Relaxed structures: Pm-3m SrZrO3(100) on I41/amd ZrSiO4(110)

5 cells of SrZrO3(100) on 3 of ZrSiO4(110), with [011] along [001]; the film is strained by +2.3% and −4.3% in the plane and +0.8% along its normal. The learned potential PET-MAD placed the film on the substrate, for up to three pairs of terminations. DFT then relaxed up to 6 Å on each side of the interface, with the rest of the substrate held and the rest of the film rigid, and the same atoms of each slab alone.

The interface (171 O, 24 Si, 25 Sr and 49 Zr atoms), relaxed in r2SCAN+rVV10:
269
Lattice="3.233 5.0422 0 -13.4123 5.0422 0 0 0 51.84" pbc="T T F"
O -1.353 1.093 6.528
O -6.497 3.938 6.514
O -0.949 3.938 6.514
O -9.217 6.136 6.528
O -3.668 6.136 6.528
O -8.813 8.98 6.514
Si -1.158 2.52 7.316
Si -9.021 7.562 7.316
Si -3.473 7.562 7.316
Zr -10.641 5.04 7.559
Zr -5.092 5.04 7.559
Zr 0.456 5.04 7.559
O -2.511 2.237 8.259
O -5.364 2.816 8.273
O 0.185 2.816 8.273
O -10.375 7.279 8.259
O -4.826 7.279 8.259
O -7.679 7.858 8.273
O -9.194 4.628 8.969
O -3.645 4.628 8.969
O 1.903 4.628 8.969
O -12.091 5.46 8.96
O -6.543 5.46 8.96
O -0.994 5.46 8.96
Si -0.001 0.001 9.816
Zr -3.932 2.522 9.788
Zr 1.616 2.522 9.788
Si -7.865 5.043 9.816
Si -2.317 5.043 9.816
Zr -6.248 7.564 9.788
O -0.136 1.362 10.676
O -7.724 3.679 10.671
O -2.176 3.679 10.671
O -8 6.404 10.676
O -2.451 6.404 10.676
O -10.04 8.722 10.671
O -2.912 1.364 11.268
O -4.95 3.677 11.271
O 0.598 3.677 11.271
O -10.776 6.407 11.268
O -5.228 6.407 11.268
O -7.266 8.719 11.271
Zr -6.706 2.521 12.136
Zr -1.158 2.521 12.136
Si -10.638 5.042 12.136
Si -5.09 5.042 12.136
Si 0.459 5.042 12.136
Zr -9.022 7.563 12.136
O -11.942 4.604 12.998
O -6.394 4.604 12.998
O -0.846 4.604 12.998
O -9.334 5.481 12.998
O -3.785 5.481 12.998
O 1.763 5.481 12.998
O -5.236 2.083 13.61
O 0.312 2.083 13.61
O -2.628 2.959 13.61
O -7.552 7.125 13.61
O -10.492 8.002 13.61
O -4.943 8.002 13.61
Zr 0 0 14.472
Si -3.932 2.521 14.472
Si 1.616 2.521 14.472
Zr -7.864 5.042 14.472
Zr -2.316 5.042 14.472
Si -6.247 7.563 14.472
O -9.626 3.889 15.333
O -4.078 3.889 15.333
O 1.471 3.889 15.333
O -11.65 6.195 15.333
O -6.102 6.195 15.333
O -0.553 6.195 15.333
O -1.012 1.153 15.946
O -6.852 3.889 15.946
O -1.304 3.889 15.946
O -8.876 6.195 15.946
O -3.327 6.195 15.946
O -9.168 8.932 15.946
Si -6.706 2.521 16.807
Si -1.158 2.521 16.807
Zr -10.638 5.042 16.807
Zr -5.09 5.042 16.807
Zr 0.459 5.042 16.807
Si -9.022 7.563 16.807
O -2.462 2.083 17.669
O -5.402 2.959 17.669
O 0.147 2.959 17.669
O -10.326 7.125 17.669
O -4.777 7.125 17.669
O -7.717 8.002 17.669
O -9.168 4.604 18.281
O -3.62 4.604 18.281
O 1.929 4.604 18.281
O -12.108 5.481 18.281
O -6.56 5.481 18.281
O -1.011 5.481 18.281
Si 0 0 19.143
Zr -3.932 2.521 19.143
Zr 1.616 2.521 19.143
Si -7.864 5.042 19.143
Si -2.316 5.042 19.143
Zr -6.247 7.563 19.143
O -0.148 1.382 19.968
O -7.718 3.663 19.975
O -2.175 3.676 19.993
O -8.014 6.4 20.033
O -2.457 6.41 19.995
O -10.028 8.725 20.033
O -2.953 1.381 20.632
O -4.913 3.666 20.636
O 0.591 3.703 20.567
O -5.227 6.389 20.579
O -10.786 6.401 20.675
O -7.255 8.713 20.68
Zr -6.701 2.531 21.442
Zr -1.165 2.515 21.438
Si -10.641 5.037 21.55
Si -5.087 5.045 21.479
Si 0.46 5.044 21.471
Zr -9.021 7.559 21.525
O -6.423 4.608 22.288
O -0.839 4.597 22.337
O -3.783 5.5 22.337
O 1.793 5.477 22.277
O -11.938 4.576 22.431
O -9.34 5.492 22.431
O 0.31 2.106 22.791
O -4.926 7.963 22.84
O -5.288 2.086 22.998
O -2.577 2.997 22.98
O -7.571 7.192 23.105
O -10.474 7.897 23.078
Si -3.928 2.55 23.778
Si 1.462 2.647 23.787
Zr -7.833 5.115 23.85
Zr -2.3 5.06 23.788
Si -6.095 7.408 23.823
Zr -10.225 9.985 23.853
O 1.36 4.084 24.49
O -5.993 5.968 24.526
O -0.45 6.19 24.529
O -4.142 3.948 24.551
O -9.162 3.648 24.823
O -12.17 6.436 24.822
O -9.568 9.169 25.653
O -8.431 5.812 25.767
O -2.292 5.087 25.875
Zr -4.428 4.611 26.562
Zr -0.216 5.684 26.57
O -1.472 1.035 26.736
Zr -9.02 7.563 26.671
Zr 0.532 1.694 26.796
Zr -8.404 3.597 26.805
O -6.335 4.137 26.9
O -3.925 2.596 26.966
O -4.624 6.731 27.027
O 0.079 3.569 27.064
O -10.89 6.844 27.203
O -7.098 8.116 27.234
Sr -1.994 3.132 28.591
O -3.959 4.709 28.623
Sr -2.666 7.119 28.631
O 0.37 1.125 28.735
Sr 2.012 4.151 28.719
O -8.364 4.279 28.71
O -0.62 5.572 28.652
O -9.158 7.996 28.722
Sr -6.558 6.123 28.757
Sr -10.767 5.003 28.942
O -4.625 6.769 30.454
O -3.665 2.711 30.71
O -0.461 3.504 30.686
O -6.299 4.308 30.728
Zr -4.234 4.697 30.723
Zr -0.382 5.628 30.739
O -11.191 7.587 30.747
O -7.013 7.882 30.701
O -1.555 0.672 30.772
Zr 0.351 1.602 30.789
Zr -8.318 3.69 30.754
Zr -9.095 7.7 30.778
O -9.077 5.63 30.921
O -12.272 4.742 30.998
O -2.392 5.52 31.005
O 0.383 1.647 32.834
Sr -1.976 3.159 32.834
O -8.311 3.664 32.834
Sr 1.999 4.168 32.834
O -4.336 4.672 32.834
Sr -10.67 5.176 32.834
O -0.36 5.681 32.834
Sr -6.695 6.185 32.834
Sr -2.719 7.193 32.834
O -9.054 7.697 32.834
O -1.605 1.143 34.919
Zr 0.383 1.647 34.919
O -3.964 2.655 34.919
Zr -8.311 3.664 34.919
O 0.011 3.664 34.919
O -6.323 4.168 34.919
Zr -4.336 4.672 34.919
O -2.348 5.176 34.919
O -8.683 5.681 34.919
Zr -0.36 5.681 34.919
O -4.707 6.689 34.919
O -11.042 7.193 34.919
Zr -9.054 7.697 34.919
O -7.066 8.202 34.919
O -9.425 9.714 34.919
O 0.383 1.647 37.005
Sr -1.976 3.159 37.005
O -8.311 3.664 37.005
Sr 1.999 4.168 37.005
O -4.336 4.672 37.005
Sr -10.67 5.176 37.005
O -0.36 5.681 37.005
Sr -6.695 6.185 37.005
Sr -2.719 7.193 37.005
O -9.054 7.697 37.005
O -1.605 1.143 39.09
Zr 0.383 1.647 39.09
O -3.964 2.655 39.09
Zr -8.311 3.664 39.09
O 0.011 3.664 39.09
O -6.323 4.168 39.09
Zr -4.336 4.672 39.09
O -2.348 5.176 39.09
O -8.683 5.681 39.09
Zr -0.36 5.681 39.09
O -4.707 6.689 39.09
O -11.042 7.193 39.09
Zr -9.054 7.697 39.09
O -7.066 8.202 39.09
O -9.425 9.714 39.09
Sr -5.858 2.326 41.119
Sr -1.882 3.335 41.119
Sr 2.094 4.343 41.119
Sr -10.576 5.352 41.119
Sr -6.6 6.36 41.119
O 0.333 1.54 41.162
O -8.361 3.557 41.162
O -4.385 4.566 41.162
O -0.409 5.574 41.162
O -9.103 7.591 41.162
O -1.616 1.031 43.229
O -4.062 2.599 43.228
O -0.087 3.608 43.228
O -6.335 4.057 43.229
O -2.359 5.065 43.229
O -8.78 5.625 43.228
O -4.805 6.633 43.228
O -11.053 7.082 43.229
O -7.077 8.091 43.229
O -9.523 9.658 43.228
Zr 0.382 1.658 43.283
Zr -8.312 3.675 43.283
Zr -4.337 4.684 43.283
Zr -0.361 5.692 43.283
Zr -9.055 7.709 43.283
Sr -5.834 2.384 45.102
Sr -1.858 3.392 45.102
Sr 2.118 4.401 45.102
Sr -10.552 5.409 45.102
Sr -6.576 6.417 45.102
O 0.291 1.444 45.333
O -8.403 3.461 45.333
O -4.428 4.47 45.333
O -0.452 5.478 45.333
O -9.146 7.495 45.333

The strained slab of Pm-3m SrZrO3(100) alone (75 O, 25 Sr and 25 Zr atoms), relaxed in r2SCAN+rVV10:
125
Lattice="3.233 5.0422 0 -13.4123 5.0422 0 0 0 33.6" pbc="T T F"
O 0.077 3.662 7.242
O -7.089 8.236 7.238
Zr -8.415 3.642 7.731
Zr -0.329 5.585 7.743
Zr 0.401 1.741 7.821
O -4.017 2.575 7.845
Zr -4.363 4.622 7.751
O -2.358 5.094 7.759
O -4.742 6.645 7.764
Zr -8.976 7.726 7.807
O -1.593 1.161 7.927
O -6.371 4.101 7.86
O -8.68 5.682 7.852
O -12.611 4.746 8.035
O -10.986 7.256 8.043
Sr -2.777 7.105 9.495
Sr -2.037 3.181 9.637
Sr -6.677 6.076 9.636
O -8.616 3.529 9.709
Sr 2.058 4.205 9.707
O -4.298 4.72 9.723
Sr -10.696 5.176 9.72
O -0.389 5.353 9.717
O -8.574 7.738 9.733
O 0.266 2.11 9.753
O -9.401 9.768 11.477
O -3.531 2.75 11.741
O -6.253 3.713 11.708
O -11.027 7.266 11.715
O -1.575 0.772 11.814
Zr 0.325 1.674 11.794
Zr -8.331 3.609 11.804
Zr -4.351 4.663 11.802
O -8.372 5.742 11.757
O -2.485 5.653 11.801
Zr -0.401 5.676 11.807
O -5.221 6.552 11.818
Zr -8.973 7.736 11.791
O -0.406 3.595 11.996
O -7.122 8.6 12.055
O 0.377 1.65 13.863
Sr -1.983 3.162 13.863
O -8.317 3.667 13.863
Sr 1.993 4.171 13.863
O -4.342 4.675 13.863
Sr -10.677 5.179 13.863
O -0.366 5.684 13.863
Sr -6.701 6.188 13.863
Sr -2.725 7.196 13.863
O -9.06 7.7 13.863
O -1.611 1.145 15.948
Zr 0.377 1.65 15.948
O -3.97 2.658 15.948
Zr -8.317 3.667 15.948
O 0.005 3.667 15.948
O -6.33 4.171 15.948
Zr -4.342 4.675 15.948
O -2.354 5.179 15.948
O -8.689 5.684 15.948
Zr -0.366 5.684 15.948
O -4.713 6.692 15.948
O -11.048 7.196 15.948
Zr -9.06 7.7 15.948
O -7.072 8.205 15.948
O -9.431 9.717 15.948
O 0.377 1.65 18.034
Sr -1.983 3.162 18.034
O -8.317 3.667 18.034
Sr 1.993 4.171 18.034
O -4.342 4.675 18.034
Sr -10.677 5.179 18.034
O -0.366 5.684 18.034
Sr -6.701 6.188 18.034
Sr -2.725 7.196 18.034
O -9.06 7.7 18.034
O -1.611 1.145 20.119
Zr 0.377 1.65 20.119
O -3.97 2.658 20.119
Zr -8.317 3.667 20.119
O 0.005 3.667 20.119
O -6.33 4.171 20.119
Zr -4.342 4.675 20.119
O -2.354 5.179 20.119
O -8.689 5.684 20.119
Zr -0.366 5.684 20.119
O -4.713 6.692 20.119
O -11.048 7.196 20.119
Zr -9.06 7.7 20.119
O -7.072 8.205 20.119
O -9.431 9.717 20.119
Sr -5.864 2.329 22.148
Sr -1.888 3.338 22.148
Sr 2.087 4.346 22.148
Sr -10.582 5.355 22.148
Sr -6.606 6.363 22.148
O 0.327 1.543 22.191
O -8.367 3.56 22.191
O -4.391 4.569 22.191
O -0.415 5.577 22.191
O -9.109 7.594 22.191
O -1.622 1.034 24.258
Zr 0.375 1.661 24.312
O -4.068 2.602 24.257
O -0.093 3.611 24.257
Zr -8.319 3.678 24.312
O -6.341 4.06 24.258
Zr -4.343 4.687 24.312
O -2.365 5.068 24.258
O -8.787 5.628 24.257
Zr -0.367 5.695 24.312
O -4.811 6.636 24.257
O -11.059 7.085 24.258
Zr -9.061 7.712 24.312
O -7.083 8.094 24.258
O -9.529 9.661 24.257
Sr -5.84 2.387 26.131
Sr -1.864 3.395 26.131
Sr 2.112 4.404 26.131
Sr -10.558 5.412 26.131
Sr -6.582 6.42 26.131
O 0.285 1.447 26.362
O -8.409 3.464 26.362
O -4.434 4.473 26.362
O -0.458 5.481 26.362
O -9.152 7.498 26.362

The interface (171 O, 24 Si, 25 Sr and 49 Zr atoms), relaxed in r2SCAN+rVV10:
269
Lattice="3.233 5.0422 0 -13.4123 5.0422 0 0 0 51.84" pbc="T T F"
O -1.353 1.093 6.606
O -6.497 3.938 6.592
O -0.949 3.938 6.592
O -9.217 6.136 6.606
O -3.668 6.136 6.606
O -8.813 8.98 6.592
Si -1.158 2.52 7.394
Si -9.021 7.562 7.394
Si -3.473 7.562 7.394
Zr -10.641 5.04 7.637
Zr -5.092 5.04 7.637
Zr 0.456 5.04 7.637
O -2.511 2.237 8.337
O -10.375 7.279 8.337
O -4.826 7.279 8.337
O -5.364 2.816 8.351
O 0.185 2.816 8.351
O -7.679 7.858 8.351
O -9.194 4.628 9.046
O -3.645 4.628 9.046
O 1.903 4.628 9.046
O -12.091 5.46 9.037
O -6.543 5.46 9.037
O -0.994 5.46 9.037
Si -0.001 0.001 9.894
Zr -3.932 2.522 9.866
Zr 1.616 2.522 9.866
Si -7.865 5.043 9.894
Si -2.317 5.043 9.894
Zr -6.248 7.564 9.866
O -7.724 3.679 10.749
O -2.176 3.679 10.749
O -10.04 8.722 10.749
O -0.136 1.362 10.754
O -8 6.404 10.754
O -2.451 6.404 10.754
O -2.912 1.364 11.346
O -4.95 3.677 11.349
O 0.598 3.677 11.349
O -10.776 6.407 11.346
O -5.228 6.407 11.346
O -7.266 8.719 11.349
Zr -6.706 2.521 12.214
Zr -1.158 2.521 12.214
Si -10.638 5.042 12.214
Si -5.09 5.042 12.214
Si 0.459 5.042 12.214
Zr -9.022 7.563 12.214
O -11.942 4.604 13.076
O -6.394 4.604 13.076
O -0.846 4.604 13.076
O -9.334 5.481 13.076
O -3.785 5.481 13.076
O 1.763 5.481 13.076
O -5.236 2.083 13.688
O 0.312 2.083 13.688
O -2.628 2.959 13.688
O -7.552 7.125 13.688
O -10.492 8.002 13.688
O -4.943 8.002 13.688
Zr 0 0 14.55
Si -3.932 2.521 14.55
Si 1.616 2.521 14.55
Zr -7.864 5.042 14.55
Zr -2.316 5.042 14.55
Si -6.247 7.563 14.55
O -9.626 3.889 15.411
O -4.078 3.889 15.411
O 1.471 3.889 15.411
O -11.65 6.195 15.411
O -6.102 6.195 15.411
O -0.553 6.195 15.411
O -1.012 1.153 16.024
O -6.852 3.889 16.024
O -1.304 3.889 16.024
O -8.876 6.195 16.024
O -3.327 6.195 16.024
O -9.168 8.932 16.024
Si -6.706 2.521 16.885
Si -1.158 2.521 16.885
Zr -10.638 5.042 16.885
Zr -5.09 5.042 16.885
Zr 0.459 5.042 16.885
Si -9.022 7.563 16.885
O -2.462 2.083 17.746
O -5.402 2.959 17.746
O 0.147 2.959 17.746
O -10.326 7.125 17.746
O -4.777 7.125 17.746
O -7.717 8.002 17.746
O -9.168 4.604 18.359
O -3.62 4.604 18.359
O 1.929 4.604 18.359
O -12.108 5.481 18.359
O -6.56 5.481 18.359
O -1.011 5.481 18.359
Si 0 0 19.22
Zr -3.932 2.521 19.22
Zr 1.616 2.521 19.22
Si -7.864 5.042 19.22
Si -2.316 5.042 19.22
Zr -6.247 7.563 19.22
O -0.15 1.378 20.055
O -7.718 3.684 20.092
O -2.187 3.681 20.11
O -8.018 6.414 20.06
O -2.47 6.421 20.075
O -10.033 8.724 20.083
O -2.94 1.358 20.714
O -4.987 3.711 20.677
O 0.614 3.662 20.698
O -10.803 6.41 20.716
O -5.295 6.443 20.743
O -7.242 8.728 20.683
Zr -1.131 2.448 21.562
Zr -6.713 2.567 21.55
Si -10.609 5.04 21.572
Si 0.521 5.029 21.562
Si -5.159 5.056 21.564
Zr -9.02 7.557 21.557
O -3.772 5.489 22.326
O -0.826 4.582 22.41
O -9.311 5.486 22.419
O 1.844 5.475 22.37
O -11.873 4.57 22.463
O -6.378 4.577 22.513
O -7.554 7.04 22.944
O -5.219 2.118 23.016
O 0.293 2.152 23.058
O -10.382 8.004 23.091
O -2.55 2.804 23.191
O -4.837 7.931 23.15
Zr -2.353 5.025 23.639
Si -6.28 7.519 23.827
Si 1.606 2.695 23.87
Si -3.955 2.493 24.014
Zr -7.977 5.023 24.043
Zr -13.143 4.984 24.066
O -9.791 3.897 24.535
O 1.541 4.139 24.605
O -3.94 4.002 24.688
O -6.259 6.242 24.82
O -11.643 6.415 24.786
O -0.96 6.126 24.887
O -9.717 9.559 26.012
O -7.985 4.887 26.104
Sr -5.569 4.403 26.614
Sr 1.323 5.663 26.595
O -4.077 6.408 26.811
Sr -6.504 8.085 26.801
O -3.168 2.729 26.94
O 0.073 3.502 26.911
Sr -10.878 7.331 26.855
Sr -2.048 4.903 27.023
O -10.351 5.142 28.062
O -8.684 7.599 28.278
O 2.329 4.325 28.638
Zr -8.337 5.534 28.639
O -6.331 5.868 28.592
Zr -9.068 9.643 28.665
O -5.668 2.645 28.82
O -0.345 5.524 28.839
Zr -4.229 6.698 28.752
Zr -3.593 2.583 28.854
O -8.392 3.505 28.931
Zr 0.253 3.461 28.867
O -12.328 6.631 29.011
O -3.599 4.715 29.051
O -1.573 2.816 29.389
O -8.432 5.764 30.696
O -8.955 9.386 30.707
Sr -5.772 4.204 30.816
Sr -1.355 0.895 30.888
O -3.806 2.412 30.929
O 0.657 3.736 30.914
Sr -1.928 5.126 30.946
O -4.502 6.546 30.873
Sr -10.67 7.183 30.933
Sr -6.666 7.997 30.916
O 0.752 1.538 32.924
Zr -3.595 2.547 32.924
O -1.607 3.051 32.924
O -7.942 3.555 32.924
Zr 0.38 3.555 32.924
O 2.368 4.059 32.924
O -3.967 4.564 32.924
O -10.301 5.068 32.924
Zr -8.314 5.572 32.924
O 0.009 5.572 32.924
O -6.326 6.076 32.924
Zr -4.338 6.58 32.924
O -2.35 7.085 32.924
O -8.685 7.589 32.924
Zr -9.056 9.606 32.924
Sr -1.236 1.034 35.01
O -3.595 2.547 35.01
O 0.38 3.555 35.01
Sr -5.954 4.059 35.01
Sr -1.979 5.068 35.01
O -8.314 5.572 35.01
O -4.338 6.58 35.01
Sr -10.673 7.085 35.01
Sr -6.697 8.093 35.01
O -9.056 9.606 35.01
O 0.752 1.538 37.095
Zr -3.595 2.547 37.095
O -1.607 3.051 37.095
O -7.942 3.555 37.095
Zr 0.38 3.555 37.095
O 2.368 4.059 37.095
O -3.967 4.564 37.095
O -10.301 5.068 37.095
Zr -8.314 5.572 37.095
O 0.009 5.572 37.095
O -6.326 6.076 37.095
Zr -4.338 6.58 37.095
O -2.35 7.085 37.095
O -8.685 7.589 37.095
Zr -9.056 9.606 37.095
Sr -1.236 1.034 39.181
O -3.595 2.547 39.181
O 0.38 3.555 39.181
Sr -5.954 4.059 39.181
Sr -1.979 5.068 39.181
O -8.314 5.572 39.181
O -4.338 6.58 39.181
Sr -10.673 7.085 39.181
Sr -6.697 8.093 39.181
O -9.056 9.606 39.181
O 0.766 1.539 41.241
Zr -3.595 2.546 41.241
O -1.602 3.043 41.245
O -7.928 3.556 41.241
Zr 0.381 3.554 41.241
O 2.373 4.051 41.245
O -3.953 4.564 41.241
O -10.296 5.06 41.245
Zr -8.313 5.571 41.241
O 0.023 5.573 41.241
O -6.321 6.068 41.245
Zr -4.337 6.579 41.241
O -2.345 7.077 41.245
O -8.671 7.59 41.241
Zr -9.056 9.605 41.241
O -3.59 2.546 43.34
O 0.386 3.554 43.34
O -8.308 5.571 43.34
O -4.332 6.58 43.34
O -9.051 9.605 43.34
Sr -1.244 1.027 43.445
Sr -5.962 4.052 43.445
Sr -1.986 5.061 43.445
Sr -10.68 7.077 43.445
Sr -6.705 8.086 43.445
O 0.758 1.534 45.289
Zr -3.598 2.542 45.307
O -1.606 3.044 45.3
O -7.936 3.551 45.289
Zr 0.378 3.55 45.307
O 2.37 4.053 45.3
O -3.96 4.559 45.289
O -10.3 5.061 45.3
Zr -8.316 5.567 45.307
O 0.015 5.568 45.289
O -6.324 6.069 45.3
Zr -4.34 6.575 45.307
O -2.348 7.078 45.3
O -8.679 7.585 45.289
Zr -9.059 9.601 45.307

The strained slab of Pm-3m SrZrO3(100) alone (75 O, 25 Sr and 25 Zr atoms), relaxed in r2SCAN+rVV10:
125
Lattice="3.233 5.0422 0 -13.4123 5.0422 0 0 0 32" pbc="T T F"
O -4.089 2.495 6.686
O 0.884 3.636 6.731
O -8.275 5.275 6.723
O -9.291 9.556 6.738
O -4.548 6.594 6.769
Sr -1.246 0.859 6.938
Sr -5.9 4.241 6.879
Sr -10.483 7.357 6.893
Sr -6.53 8.3 6.872
Sr -2.014 5.351 6.988
O -1.623 3.111 8.151
O -8.247 7.689 8.636
Zr -3.585 2.646 8.657
Zr 0.355 3.493 8.692
O -10.427 5.597 8.687
O 0.02 5.602 8.707
O -3.616 4.717 8.806
Zr -8.316 5.6 8.756
Zr -4.401 6.655 8.816
Zr -9.027 9.643 8.77
O 0.266 1.415 8.93
O -5.702 2.413 8.907
O -6.265 5.593 8.898
O -8.497 3.477 8.967
O -10.97 8.745 9.023
O -3.455 2.608 10.804
O 0.201 3.64 10.823
Sr -1.343 0.936 10.892
Sr -5.916 4.118 10.906
Sr -2.05 5.025 10.942
O -8.382 5.711 10.851
O -4.422 6.486 10.889
Sr -10.731 7.002 10.91
O -8.903 9.592 10.862
Sr -6.79 8.024 10.964
O 0.723 1.541 12.93
Zr -3.624 2.55 12.93
O -1.636 3.054 12.93
O -7.971 3.558 12.93
Zr 0.352 3.558 12.93
O 2.34 4.062 12.93
O -3.995 4.566 12.93
O -10.33 5.071 12.93
Zr -8.342 5.575 12.93
O -0.019 5.575 12.93
O -6.354 6.079 12.93
Zr -4.366 6.583 12.93
O -2.379 7.088 12.93
O -8.713 7.592 12.93
Zr -9.085 9.609 12.93
Sr -1.265 1.037 15.015
O -3.624 2.55 15.015
O 0.352 3.558 15.015
Sr -5.983 4.062 15.015
Sr -2.007 5.071 15.015
O -8.342 5.575 15.015
O -4.366 6.583 15.015
Sr -10.701 7.088 15.015
Sr -6.726 8.096 15.015
O -9.085 9.609 15.015
O 0.723 1.541 17.101
Zr -3.624 2.55 17.101
O -1.636 3.054 17.101
O -7.971 3.558 17.101
Zr 0.352 3.558 17.101
O 2.34 4.062 17.101
O -3.995 4.566 17.101
O -10.33 5.071 17.101
Zr -8.342 5.575 17.101
O -0.019 5.575 17.101
O -6.354 6.079 17.101
Zr -4.366 6.583 17.101
O -2.379 7.088 17.101
O -8.713 7.592 17.101
Zr -9.085 9.609 17.101
Sr -1.265 1.037 19.186
O -3.624 2.55 19.186
O 0.352 3.558 19.186
Sr -5.983 4.062 19.186
Sr -2.007 5.071 19.186
O -8.342 5.575 19.186
O -4.366 6.583 19.186
Sr -10.701 7.088 19.186
Sr -6.726 8.096 19.186
O -9.085 9.609 19.186
O 0.737 1.542 21.247
Zr -3.623 2.548 21.247
O -7.957 3.559 21.247
Zr 0.353 3.557 21.247
O -3.981 4.567 21.247
Zr -8.341 5.574 21.247
O -0.006 5.576 21.247
Zr -4.366 6.582 21.247
O -8.7 7.593 21.247
Zr -9.084 9.607 21.247
O -1.631 3.046 21.251
O 2.345 4.054 21.251
O -10.325 5.063 21.251
O -6.349 6.071 21.251
O -2.374 7.08 21.251
O -3.618 2.549 23.346
O 0.357 3.557 23.346
O -8.337 5.574 23.346
O -4.361 6.582 23.346
O -9.079 9.608 23.346
Sr -1.272 1.03 23.451
Sr -5.99 4.055 23.451
Sr -2.015 5.063 23.451
Sr -10.709 7.08 23.451
Sr -6.733 8.089 23.451
O 0.729 1.537 25.294
Zr -3.626 2.544 25.312
O -1.634 3.047 25.305
O -7.965 3.554 25.294
Zr 0.35 3.553 25.312
O 2.341 4.055 25.305
O -3.989 4.562 25.294
O -10.328 5.064 25.305
Zr -8.344 5.57 25.312
O -0.013 5.571 25.294
O -6.353 6.072 25.305
Zr -4.369 6.578 25.312
O -2.377 7.081 25.305
O -8.707 7.588 25.294
Zr -9.087 9.604 25.312
